Relaxed surfaces of AlPt4 (P4/m)

Miller indices refer to the conventional cell with roughly a = 8.7 Å, c = 3.9 Å. A slab's termination, or an adsorbate's site, needn't be the most stable one. Unless it was free, the lattice is the bulk crystal's, which may come from another functional.

A (311) slab (20 Al and 80 Pt atoms), relaxed in PBEsol:
100
Lattice="9.5184 0 0 4.763 13.7364 0 0 0 23.2635" pbc="T T F"
Pt 4.738 0 7.146
Pt 2.393 6.876 7.15
Pt 4.764 8.238 7.127
Pt 2.396 1.355 7.174
Pt 7.159 1.383 7.155
Al 4.765 2.743 7.198
Pt 9.506 2.74 7.182
Pt 7.156 4.092 7.17
Pt 2.389 4.163 7.18
Pt 4.743 5.508 7.166
Al 9.512 5.485 7.212
Pt 7.15 6.881 7.181
Pt 9.496 8.243 7.156
Pt 7.141 9.601 7.156
Pt 11.895 9.609 7.161
Pt 4.771 10.973 7.165
Al 9.524 11.003 7.228
Pt 11.917 12.349 7.187
Pt 7.151 12.373 7.159
Al 4.764 13.735 7.228
Al 7.926 2.72 9.322
Al 3.181 5.527 9.302
Al 7.924 8.253 9.309
Al 7.948 13.719 9.313
Pt 7.957 0.025 9.414
Pt 0.814 1.377 9.418
Pt 5.538 1.385 9.368
Pt 3.16 2.756 9.387
Pt 5.549 4.124 9.374
Pt 10.302 4.109 9.405
Pt 7.939 5.491 9.406
Pt 10.305 6.863 9.388
Pt 10.299 9.596 9.422
Pt 7.927 10.964 9.407
Pt 12.7 10.978 9.422
Pt 5.58 12.365 9.415
Pt 10.28 12.358 9.398
Pt 5.582 6.848 9.467
Pt 3.168 8.217 9.469
Pt 5.582 9.594 9.485
Pt 3.924 1.36 11.577
Pt 8.772 1.403 11.639
Al 1.605 2.75 11.633
Pt 6.382 2.776 11.572
Pt 3.95 4.149 11.552
Pt 8.737 4.142 11.631
Al 6.343 5.477 11.631
Pt 11.097 5.509 11.586
Pt 3.97 6.864 11.632
Pt 8.73 6.864 11.632
Al 11.116 8.251 11.633
Pt 8.723 9.586 11.633
Al 6.336 10.977 11.63
Pt 8.688 12.324 11.625
Pt 6.352 13.732 11.632
Pt 11.111 13.732 11.632
Pt 6.363 8.219 11.678
Pt 3.991 9.578 11.711
Pt 11.077 10.952 11.692
Pt 13.535 12.367 11.686
Pt 2.361 1.363 13.849
Pt 4.759 2.75 13.841
Pt 2.359 4.133 13.778
Pt 7.16 4.132 13.841
Pt 4.773 5.511 13.794
Pt 11.877 6.879 13.796
Pt 7.127 12.35 13.845
Pt 9.502 13.703 13.849
Pt 7.179 1.37 13.865
Pt 9.532 2.764 13.856
Pt 7.154 6.864 13.876
Pt 9.52 8.237 13.857
Pt 7.157 9.618 13.858
Pt 11.91 9.603 13.89
Pt 4.781 10.972 13.877
Al 9.533 11.008 13.941
Pt 11.922 12.343 13.895
Al 9.511 0.009 13.95
Al 9.535 5.474 13.955
Al 4.76 8.2 13.961
Al 7.936 2.724 16.035
Al 7.939 13.729 16.035
Pt 0.789 1.354 16.105
Pt 5.542 1.379 16.077
Pt 3.17 2.754 16.098
Pt 5.565 4.118 16.103
Pt 10.318 4.126 16.108
Pt 3.177 5.489 16.136
Pt 7.963 5.485 16.107
Pt 10.31 6.846 16.083
Pt 5.548 6.852 16.114
Pt 3.198 8.219 16.097
Al 7.947 8.243 16.051
Pt 5.552 9.565 16.083
Pt 10.303 9.636 16.093
Pt 7.953 10.987 16.082
Al 12.694 10.985 16.066
Pt 10.301 12.344 16.109
Pt 5.545 12.372 16.089
Pt 12.721 13.728 16.118

A (211) slab (16 Al and 64 Pt atoms), relaxed in PBEsol with the first 32 atoms held:
80
Lattice="9.5184 0 0 -3.1702 11.2166 0 0 0 24.9399" pbc="T T F"
Al -0.011 4.042 10.399
Pt 4.747 4.006 10.427
Pt 2.349 5.353 10.69
Pt 7.171 5.376 10.708
Pt 0.004 6.727 10.962
Pt 4.763 6.727 10.962
Pt 2.355 8.078 11.216
Pt 7.177 8.1 11.234
Al 0.019 9.412 11.525
Pt 4.779 9.447 11.497
Pt -2.36 10.775 11.786
Pt 2.363 10.788 11.755
Pt 3.168 0.904 12.047
Al 7.922 0.878 12.066
Pt 0.796 2.24 12.335
Pt 5.556 2.24 12.335
Al 3.189 3.601 12.605
Pt 7.943 3.575 12.623
Pt 0.782 4.92 12.885
Pt 5.577 4.908 12.916
Al -1.596 6.284 13.146
Pt 3.162 6.249 13.174
Pt 0.764 7.595 13.437
Pt 5.585 7.618 13.455
Pt -1.581 8.969 13.709
Pt 3.178 8.969 13.709
Pt 0.77 10.32 13.963
Pt 5.592 10.342 13.981
Pt 6.364 0.473 14.244
Al 1.604 0.437 14.272
Pt 3.949 1.813 14.502
Pt 8.744 1.801 14.533
Pt -1.635 10.649 7.348
Al 3.146 10.524 7.391
Pt 8.629 0.419 7.493
Pt 4.03 0.516 7.567
Pt 6.318 1.884 7.734
Al 1.581 1.918 7.761
Pt 3.955 3.19 7.914
Pt -0.787 3.165 7.993
Pt 1.542 4.5 8.223
Pt 6.337 4.517 8.151
Pt -0.795 5.806 8.477
Pt 3.944 5.847 8.473
Pt 6.334 7.142 8.749
Al 1.575 7.108 8.805
Pt 4 8.532 8.857
Pt -0.818 8.491 8.952
Pt 1.573 9.656 9.162
Al 6.299 9.738 9.179
Pt -0.705 11.13 9.701
Pt 3.951 11.211 9.664
Pt 0.036 1.33 9.89
Al 4.782 1.377 9.855
Pt 2.394 2.669 10.141
Pt 7.17 2.672 10.219
Pt 1.597 3.127 14.766
Al 6.318 3.092 14.862
Pt -0.769 4.492 15.037
Pt 3.942 4.53 15.092
Pt 6.406 5.791 15.247
Al 1.552 5.835 15.28
Pt -0.743 7.206 15.68
Pt 4.191 7.311 15.765
Pt 1.631 8.602 15.988
Al 6.405 8.616 16.014
Pt -0.779 9.892 16.196
Pt 3.98 9.952 16.206
Pt 0.05 0.022 16.453
Pt 4.765 0.014 16.538
Pt 2.387 1.295 16.705
Pt 7.133 1.365 16.752
Al -0.025 2.66 16.949
Pt 4.745 2.686 16.989
Pt 7.099 3.962 17.214
Pt 2.286 3.916 17.253
Al 4.712 5.331 17.406
Pt -0.044 5.23 17.491
Pt 2.335 6.51 17.477
Pt 6.958 6.63 17.621

A (201) slab (16 Al and 64 Pt atoms), relaxed in PBEsol with the first 30 atoms held:
80
Lattice="8.6897 0 0 0 11.656 0 0 0 25.7808" pbc="T T F"
Pt 0.892 3.206 10.889
Al 5.23 9.052 10.873
Pt 6.074 0.009 11.142
Pt 1.769 5.812 11.164
Al 6.966 2.598 11.432
Pt 2.645 8.432 11.427
Pt 3.492 11.011 11.726
Pt 7.804 5.153 11.753
Pt 4.345 1.939 12.022
Pt 0 7.767 12.022
Pt 5.197 4.522 12.317
Pt 0.886 10.38 12.291
Al 1.724 1.279 12.611
Pt 6.045 7.101 12.616
Pt 2.616 3.868 12.902
Pt 6.921 9.721 12.879
Pt 7.798 0.671 13.155
Al 3.46 6.481 13.171
Pt 0 3.233 13.47
Pt 4.345 9.061 13.47
Pt 0.892 5.795 13.784
Al 5.23 11.641 13.769
Pt 6.074 2.597 14.038
Pt 1.769 8.4 14.06
Al 6.966 5.187 14.328
Pt 2.645 11.02 14.323
Pt 3.492 1.944 14.622
Pt 7.804 7.742 14.649
Pt 4.345 4.527 14.918
Pt 0 10.355 14.918
Pt 2.527 10.492 7.369
Pt 7.665 7.17 7.534
Al 3.336 1.316 7.636
Pt 8.624 9.772 7.761
Pt 4.264 3.87 7.883
Pt 0.756 0.646 8.022
Al 5.203 6.461 8.113
Pt 1.694 3.229 8.259
Pt 6.052 9.117 8.28
Pt 2.603 5.824 8.526
Al 6.973 11.631 8.624
Pt 7.817 2.606 8.84
Pt 3.551 8.407 8.781
Pt 8.688 5.168 8.908
Pt 4.427 11.023 9.078
Pt 5.292 1.896 9.32
Pt 0.929 7.767 9.374
Pt 6.138 4.511 9.676
Al 1.716 10.317 9.729
Pt 2.622 1.294 10.043
Pt 6.939 7.101 10.053
Al 3.44 3.909 10.277
Pt 7.808 9.712 10.323
Pt 0 0.656 10.612
Pt 4.341 6.456 10.585
Pt 0.878 1.338 15.138
Pt 5.204 7.11 15.181
Pt 6.063 9.732 15.438
Al 1.738 3.862 15.523
Pt 6.916 0.681 15.695
Pt 2.595 6.443 15.728
Pt 7.787 3.353 15.971
Al 3.429 9.103 16.174
Pt 4.309 11.634 16.418
Pt 8.606 5.938 16.529
Al 5.133 2.522 16.745
Pt 0.987 8.4 16.839
Pt 1.737 11.001 16.945
Pt 6.046 5.23 16.994
Al 6.944 7.773 17.15
Pt 2.6 1.91 17.237
Pt 3.461 4.457 17.487
Pt 7.924 10.289 17.54
Pt 4.241 7.182 17.737
Pt 0.052 1.251 17.839
Pt 0.879 3.849 17.959
Pt 5.355 9.587 17.974
Al 1.823 6.316 18.135
Pt 6.198 0.524 18.249
Pt 6.904 3.091 18.405

A (221) slab (20 Al and 80 Pt atoms), relaxed in PBEsol with the first 38 atoms held:
100
Lattice="11.656 0 0 5.1777 10.4429 0 0 0 26.2648" pbc="T T F"
Pt 4.523 2.071 10.943
Pt 12.965 7.314 10.984
Pt 6.478 4.019 11.211
Pt 14.895 9.24 11.211
Pt 11.647 0.724 11.438
Pt 8.433 5.966 11.478
Pt 1.918 2.648 11.659
Al 10.353 7.867 11.676
Pt 3.865 4.607 11.926
Pt 12.312 9.786 11.929
Al 9.058 1.305 12.174
Pt 5.813 6.549 12.183
Pt 11.012 3.216 12.416
Pt 7.773 8.437 12.416
Pt 9.732 10.325 12.648
Al 12.966 5.127 12.658
Pt 6.503 1.825 12.905
Pt 14.89 7.089 12.902
Pt 8.45 3.784 13.172
Al 5.193 9.008 13.155
Pt 1.935 0.465 13.353
Pt 10.376 5.707 13.393
Pt 3.89 2.413 13.62
Pt 12.306 7.634 13.62
Pt 14.236 9.561 13.847
Pt 5.844 4.36 13.888
Pt 10.985 1.042 14.069
Al 7.764 6.261 14.086
Pt 12.932 3.001 14.336
Pt 9.723 8.18 14.339
Pt 3.224 4.943 14.592
Al 11.647 10.142 14.583
Pt 8.423 1.61 14.825
Pt 5.184 6.831 14.825
Al 10.377 3.521 15.067
Pt 7.143 8.719 15.058
Pt 3.914 0.219 15.315
Pt 12.301 5.483 15.311
Pt 12.326 2.74 7.421
Al 2.529 4.604 7.614
Pt 11.037 9.968 7.584
Pt 7.794 1.305 7.709
Pt 4.431 6.5 7.833
Pt 9.742 3.204 7.926
Pt 11.631 5.167 8.12
Al 6.386 8.408 8.057
Pt 8.367 10.164 8.134
Pt 13.552 7.084 8.344
Al 5.257 1.813 8.416
Pt 7.171 3.749 8.525
Pt 15.506 8.965 8.574
Pt 9.088 5.652 8.708
Pt 0.688 0.399 8.752
Pt 2.766 2.265 8.875
Pt 10.977 7.587 9.003
Pt 4.594 4.205 9.156
Al 12.993 9.508 9.192
Pt 6.533 6.177 9.432
Pt 9.767 0.97 9.511
Pt 8.417 8.048 9.715
Al 11.639 2.906 9.805
Pt 13.611 4.811 10.036
Pt 10.316 9.978 10.083
Pt 7.155 1.489 10.293
Al 3.879 6.752 10.277
Pt 5.836 8.691 10.525
Pt 9.099 3.436 10.558
Al 2.574 0.201 10.674
Pt 11.037 5.415 10.793
Pt 5.87 2.158 15.572
Al 14.287 7.353 15.6
Pt 7.773 4.131 15.73
Pt 16.172 9.308 15.702
Pt 1.265 0.813 16
Pt 9.692 6.041 15.956
Pt 3.223 2.781 16.233
Pt 11.653 7.972 16.199
Pt 13.555 9.869 16.403
Al 5.131 4.701 16.624
Pt 10.252 1.39 16.843
Pt 7.106 6.584 16.79
Pt 12.256 3.343 17.118
Al 9.011 8.533 17.112
Pt 5.772 0.013 17.302
Al 7.761 1.89 17.548
Pt 2.62 5.137 17.466
Pt 4.507 7.1 17.467
Pt 9.724 3.85 17.65
Pt 6.442 9.028 17.705
Pt 3.197 0.505 17.933
Al 11.682 5.775 17.871
Pt 13.658 7.633 18.119
Pt 5.084 2.565 18.166
Pt 7.129 4.274 18.279
Pt 15.555 9.596 18.417
Pt 9.191 6.32 18.525
Pt 0.638 1.048 18.595
Al 2.551 2.849 18.674
Pt 11.065 8.164 18.759
Pt 13.029 10.14 18.949

A (201) slab (16 Al and 64 Pt atoms), relaxed in PBEsol with the first 32 atoms held:
80
Lattice="8.6897 0 0 0 11.656 0 0 0 25.5404" pbc="T T F"
Pt 0 3.233 10.596
Pt 4.345 9.061 10.596
Pt 0.892 5.795 10.911
Al 5.23 11.641 10.895
Pt 6.074 2.597 11.164
Pt 1.769 8.4 11.187
Pt 2.645 11.02 11.45
Al 6.966 5.187 11.455
Pt 3.492 1.944 11.749
Pt 7.804 7.742 11.775
Pt 4.345 4.527 12.044
Pt 0 10.355 12.044
Pt 0.886 1.313 12.313
Pt 5.197 7.111 12.34
Al 1.724 3.868 12.634
Pt 6.045 9.69 12.639
Pt 6.921 0.654 12.902
Pt 2.616 6.457 12.924
Pt 7.798 3.26 13.177
Al 3.46 9.07 13.193
Pt 0 5.822 13.492
Pt 4.345 11.65 13.492
Al 5.23 2.574 13.791
Pt 0.892 8.384 13.807
Pt 6.074 5.186 14.06
Pt 1.769 10.989 14.083
Pt 2.645 1.953 14.345
Al 6.966 7.776 14.35
Pt 3.492 4.533 14.645
Pt 7.804 10.331 14.671
Pt 0 1.288 14.94
Pt 4.345 7.116 14.94
Pt 6.705 7.352 7.322
Pt 2.524 1.439 7.393
Pt 7.741 9.807 7.537
Al 3.349 3.883 7.638
Pt 8.646 0.703 7.783
Pt 4.303 6.346 7.761
Pt 0.75 3.26 8.016
Al 5.19 9.16 8.081
Pt 6.073 0.052 8.269
Pt 1.749 5.801 8.295
Pt 2.704 8.372 8.523
Al 6.987 2.572 8.636
Pt 7.802 5.215 8.821
Pt 3.561 11.011 8.796
Pt 0.093 7.777 8.939
Pt 4.44 1.933 9.099
Pt 5.278 4.45 9.341
Pt 0.964 10.349 9.385
Al 1.718 1.256 9.757
Pt 6.047 7.036 9.822
Pt 2.62 3.869 10.061
Pt 6.935 9.684 10.069
Pt 7.809 0.631 10.339
Al 3.445 6.492 10.266
Pt 0.883 3.942 15.163
Pt 5.186 9.711 15.189
Pt 6.061 0.656 15.46
Al 1.74 6.442 15.513
Pt 6.933 3.26 15.716
Pt 2.587 9.038 15.751
Pt 7.675 5.883 16.138
Al 3.407 0.056 16.207
Pt 4.327 2.568 16.42
Pt 8.586 8.482 16.528
Al 5.224 5.163 16.796
Pt 0.938 10.975 16.868
Pt 1.749 1.927 16.962
Pt 6.038 7.821 16.972
Al 6.957 10.372 17.169
Pt 2.646 4.49 17.26
Pt 3.498 7.056 17.501
Pt 7.929 1.275 17.559
Pt 4.249 9.786 17.745
Pt 0.034 3.906 17.798
Pt 0.933 6.425 17.9
Pt 5.368 0.527 17.999
Al 1.82 8.908 18.142
Pt 6.196 3.199 18.23

A (110) slab (16 Al and 64 Pt atoms), relaxed in PBEsol with the first 28 atoms held:
80
Lattice="7.7686 0 0 0 12.2892 0 0 0 26.5208" pbc="T T F"
Pt 1.942 4.319 11.407
Pt 5.826 4.319 11.407
Pt 1.942 10.412 11.403
Pt 5.826 10.412 11.403
Pt 0 0 12.027
Pt 3.884 0 12.027
Pt 0 6.145 12.027
Pt 3.884 6.145 12.027
Pt 1.942 7.97 12.647
Pt 5.826 7.97 12.647
Pt 1.942 1.877 12.651
Pt 5.826 1.877 12.651
Al 0 3.666 13.255
Al 3.884 3.666 13.255
Pt 0 9.788 13.266
Pt 3.884 9.788 13.266
Pt 1.942 5.525 13.853
Pt 5.826 5.525 13.853
Pt 1.942 11.665 13.904
Pt 5.826 11.665 13.904
Pt 0 1.239 14.528
Pt 3.884 1.239 14.528
Al 0 7.372 14.506
Al 3.884 7.372 14.506
Pt 1.942 3.072 15.099
Pt 5.826 3.072 15.099
Pt 1.942 9.217 15.099
Pt 5.826 9.217 15.099
Al 0 9.815 7.414
Pt 0 3.557 7.709
Pt 1.785 11.734 7.784
Pt 5.983 11.734 7.784
Pt 1.873 5.448 7.979
Pt 5.896 5.448 7.979
Al 3.884 0.946 8.284
Pt 0 7.44 8.326
Al 0 1.173 8.406
Pt 3.884 7.257 8.466
Pt 2.389 2.915 8.676
Pt 5.379 2.915 8.676
Pt 2.01 9.185 8.85
Pt 5.759 9.185 8.85
Al 3.884 4.878 9.508
Pt 3.884 11.031 9.518
Pt 0 10.979 9.648
Al 0 4.982 9.695
Pt 1.939 0.674 10.174
Pt 5.83 0.674 10.174
Pt 1.92 6.832 10.223
Pt 5.849 6.832 10.223
Pt 0 2.565 10.645
Al 0 8.619 10.717
Al 3.884 8.64 10.773
Pt 3.884 2.492 10.884
Pt 0 4.883 15.66
Pt 3.884 4.865 15.712
Al 0 11.044 15.714
Al 3.884 11.04 15.777
Pt 1.928 6.758 16.234
Pt 5.84 6.758 16.234
Pt 1.987 0.54 16.293
Pt 5.782 0.54 16.293
Al 3.884 2.454 16.845
Pt 3.884 8.614 16.842
Al 0 2.53 16.984
Pt 0 8.709 17.004
Pt 1.905 10.489 17.62
Pt 5.864 10.489 17.62
Pt 1.774 4.426 17.658
Pt 5.994 4.426 17.658
Pt 0 0.13 18.03
Pt 0 6.306 18.169
Pt 3.884 12.214 18.22
Pt 3.884 6.119 18.257
Pt 1.983 1.902 18.527
Pt 5.785 1.902 18.527
Pt 2.023 7.982 18.671
Pt 5.745 7.982 18.671
Pt 3.884 3.63 19.026
Al 3.884 9.791 19.085

A (100) slab (16 Al and 64 Pt atoms), relaxed in PBEsol:
80
Lattice="7.7686 0 0 0 8.6897 0 0 0 31.5995" pbc="T T F"
Pt 1.926 8.62 7.297
Pt 7.755 4.564 7.734
Pt 1.867 2.644 8.057
Pt 5.866 2.735 8.141
Al 0.071 7.051 8.1
Al 3.827 7.183 8.078
Pt 5.353 5.292 8.576
Pt 2.358 5.23 8.681
Pt 7.705 0.865 8.81
Pt 3.934 0.959 8.79
Pt 5.824 7.794 9.548
Al 3.874 3.427 9.652
Pt 1.94 7.766 9.793
Al 0.011 3.362 9.854
Pt 7.734 5.946 10.402
Pt 1.934 1.739 10.602
Pt 5.84 1.72 10.603
Pt 3.914 6.12 10.715
Pt 5.812 4.337 11.396
Pt 1.947 4.355 11.404
Pt 7.739 8.646 11.46
Pt 3.926 8.686 11.475
Pt 3.888 2.636 12.306
Pt 7.767 2.665 12.372
Pt 1.893 6.905 12.361
Pt 5.904 6.876 12.367
Pt 1.931 0.89 13.225
Pt 5.851 0.885 13.245
Al 0.009 5.212 13.158
Al 3.893 5.219 13.214
Pt 1.979 3.499 14.051
Pt 5.798 3.49 14.064
Pt 0.005 7.783 14.135
Pt 3.898 7.803 14.092
Al 0.011 1.723 14.933
Al 3.885 1.731 14.906
Pt 1.968 6.069 14.945
Pt 5.812 6.068 14.97
Pt 1.951 0.001 15.789
Pt 3.889 4.338 15.84
Pt 0.005 4.352 15.759
Pt 5.835 8.689 15.81
Pt 1.928 2.622 16.629
Pt 5.852 2.621 16.654
Al 0 6.959 16.694
Al 3.895 6.966 16.667
Pt 0.014 0.887 17.508
Pt 3.889 0.907 17.464
Pt 1.913 5.2 17.536
Pt 5.864 5.191 17.548
Al 0.008 3.471 18.385
Al 3.893 3.478 18.441
Pt 1.966 7.805 18.355
Pt 5.816 7.799 18.374
Pt 2.019 1.814 19.232
Pt 5.777 1.785 19.239
Pt 3.883 6.025 19.228
Pt 0.004 6.054 19.294
Pt 0.041 0.004 20.125
Pt 3.854 0.043 20.139
Pt 5.831 4.334 20.195
Pt 1.928 4.353 20.203
Pt 0.03 2.57 20.885
Pt 1.956 6.97 20.997
Pt 5.818 6.951 20.997
Pt 3.849 2.744 21.198
Al 3.895 5.328 21.746
Pt 5.825 0.924 21.807
Al 7.759 5.263 21.948
Pt 1.94 0.896 22.051
Pt 0.05 7.731 22.809
Pt 3.821 7.824 22.789
Pt 6.242 3.46 22.918
Pt 1.469 3.398 23.023
Al 7.711 1.506 23.522
Al 3.955 1.639 23.499
Pt 1.982 5.954 23.459
Pt 5.751 6.046 23.543
Pt 3.871 4.126 23.865
Pt 5.81 0.07 24.302

A (111) slab (16 Al and 64 Pt atoms), relaxed in PBEsol:
80
Lattice="9.5184 0 0 1.5851 9.3855 0 0 0 26.7424" pbc="T T F"
Pt 5.5 6.441 7.321
Al 9.337 1.579 7.396
Pt 10.343 6.202 7.406
Pt 4.551 1.641 7.521
Pt 3.84 4.221 7.831
Pt 8.81 4.049 7.859
Pt 9.564 8.819 7.851
Al 4.806 8.853 7.912
Pt 7.92 6.645 8.237
Pt 2.103 2.195 8.257
Pt 7.074 1.935 8.41
Pt 3.169 6.775 8.465
Pt 6.356 4.491 9.039
Pt 7.173 9.131 9.039
Pt 2.476 9.285 8.965
Al 1.584 4.544 9.11
Al 4.74 2.483 9.821
Pt 10.384 7.199 9.848
Pt 9.434 2.334 9.883
Pt 5.546 7.119 9.857
Pt 3.205 0.336 10.351
Al 7.885 0.262 10.39
Pt 3.975 4.937 10.414
Pt 8.75 4.96 10.449
Pt 2.342 2.805 11.047
Pt 7.093 2.822 11.088
Al 3.2 7.527 11.07
Pt 7.969 7.524 11.127
Pt 0.86 0.613 11.727
Pt 5.552 0.67 11.695
Pt 1.609 5.377 11.689
Pt 6.36 5.357 11.753
Pt 4.704 3.162 12.389
Al 9.494 3.246 12.391
Pt 10.344 7.912 12.425
Pt 5.519 7.984 12.405
Pt 7.957 1.07 12.981
Pt 3.939 5.805 13.015
Al 3.174 1.086 13.067
Pt 8.803 5.748 13.075
Pt 2.308 3.644 13.667
Pt 7.173 3.587 13.727
Al 7.937 8.306 13.675
Pt 3.154 8.322 13.761
Pt 5.592 1.408 14.338
Pt 0.767 1.48 14.318
Al 1.617 6.146 14.351
Pt 6.407 6.23 14.353
Pt 4.751 4.035 14.989
Pt 5.559 8.722 15.047
Pt 10.251 8.779 15.015
Pt 9.503 4.015 15.053
Pt 3.142 1.868 15.615
Al 7.911 1.865 15.672
Pt 4.018 6.57 15.654
Pt 8.769 6.587 15.696
Pt 2.362 4.432 16.293
Pt 7.136 4.455 16.328
Al 3.226 9.129 16.352
Pt 7.906 9.056 16.391
Pt 0.727 2.193 16.894
Pt 5.565 2.273 16.885
Al 6.372 6.909 16.921
Pt 1.677 7.057 16.859
Al 9.527 4.847 17.632
Pt 3.938 0.261 17.703
Pt 4.756 4.901 17.703
Pt 8.635 0.107 17.777
Pt 7.942 2.617 18.277
Pt 4.037 7.457 18.332
Pt 3.191 2.747 18.505
Pt 9.008 7.197 18.485
Al 6.305 0.539 18.831
Pt 1.547 0.573 18.891
Pt 7.271 5.17 18.911
Pt 2.301 5.343 18.883
Pt 6.561 7.751 19.221
Pt 0.768 3.19 19.336
Al 1.774 7.813 19.346
Pt 5.611 2.951 19.422

A (101) slab (12 Al and 48 Pt atoms), relaxed in PBEsol with the first 24 atoms held:
60
Lattice="8.6897 0 0 0 9.5184 0 0 0 24.5261" pbc="T T F"
Pt 1.769 1.569 10.324
Al 1.724 6.329 10.323
Pt 7.804 0.763 10.684
Pt 7.798 5.585 10.656
Al 5.23 4.744 11.032
Pt 5.197 9.508 11.03
Pt 2.645 3.985 11.371
Pt 2.616 8.708 11.387
Pt 0 3.17 11.735
Pt 0 7.929 11.735
Pt 6.045 2.356 12.099
Pt 6.074 7.151 12.083
Al 3.46 1.596 12.439
Pt 3.492 6.351 12.441
Pt 0.892 0.756 12.815
Pt 0.886 5.578 12.787
Al 6.966 0.011 13.147
Pt 6.921 4.772 13.147
Pt 4.345 3.963 13.508
Pt 4.345 8.722 13.508
Pt 1.769 3.154 13.87
Al 1.724 7.914 13.869
Pt 7.804 2.348 14.23
Pt 7.798 7.17 14.202
Pt 7.754 3.953 7.305
Pt 7.729 8.764 7.434
Al 5.244 3.28 7.676
Pt 5.196 8.075 7.741
Pt 2.692 2.313 7.882
Pt 2.646 7.175 8.017
Pt 0.05 1.61 8.092
Pt 0.06 6.392 8.225
Pt 5.986 0.996 8.406
Pt 6.069 5.629 8.496
Al 3.448 0.056 8.823
Pt 3.534 4.752 8.824
Pt 0.938 4.002 9.225
Pt 0.94 8.769 9.238
Pt 6.92 3.202 9.684
Al 6.973 7.95 9.66
Pt 4.331 2.381 10.016
Pt 4.355 7.059 10.028
Pt 5.209 1.546 14.495
Al 5.211 6.329 14.53
Pt 2.592 0.757 14.851
Pt 2.594 5.609 14.853
Pt 8.62 4.658 15.447
Pt 8.632 9.483 15.37
Pt 6.067 8.718 15.681
Pt 6.059 3.773 15.805
Al 3.475 3.145 15.995
Pt 3.453 7.925 16.028
Pt 0.84 7.118 16.33
Pt 0.88 2.27 16.446
Al 6.93 1.51 16.52
Pt 6.822 6.278 16.5
Pt 4.35 5.516 16.848
Pt 4.301 0.915 16.928
Al 1.794 9.462 17.115
Pt 1.883 4.651 17.208
